Relaxed surfaces of MgPb2Cl6 (P-3)

Miller indices refer to the conventional cell with roughly a = 7.0 Å, c = 4.9 Å. A slab's termination, or an adsorbate's site, needn't be the most stable one. Unless it was free, the lattice is the bulk crystal's, which may come from another functional.

A (0001) slab (18 Cl, 3 Mg and 6 Pb atoms), relaxed in r2SCAN+rVV10:
27
Lattice="6.9723 0 0 -3.4862 6.0382 0 0 0 27.3785" pbc="T T F"
Cl -0.591 2.03 6.974
Cl 2.024 4.511 6.974
Cl -1.432 5.535 6.974
Pb 3.486 2.013 7.714
Mg 0 0 8.304
Pb 0 4.025 8.945
Cl 4.891 0.513 9.657
Cl 1.485 1.546 9.657
Cl 4.083 3.979 9.657
Cl -0.581 2.079 12.387
Cl 1.976 4.496 12.387
Cl -1.395 5.502 12.387
Pb 3.486 2.013 12.955
Mg 0 0 13.689
Pb 0 4.025 14.424
Cl 4.881 0.536 14.991
Cl 1.51 1.543 14.991
Cl 4.067 3.959 14.991
Cl -0.596 2.059 17.722
Cl 2.001 4.492 17.722
Cl -1.404 5.525 17.722
Pb 3.486 2.013 18.433
Mg 0 0 19.075
Pb 0 4.025 19.664
Cl 4.918 0.503 20.404
Cl 1.463 1.527 20.404
Cl 4.078 4.008 20.404
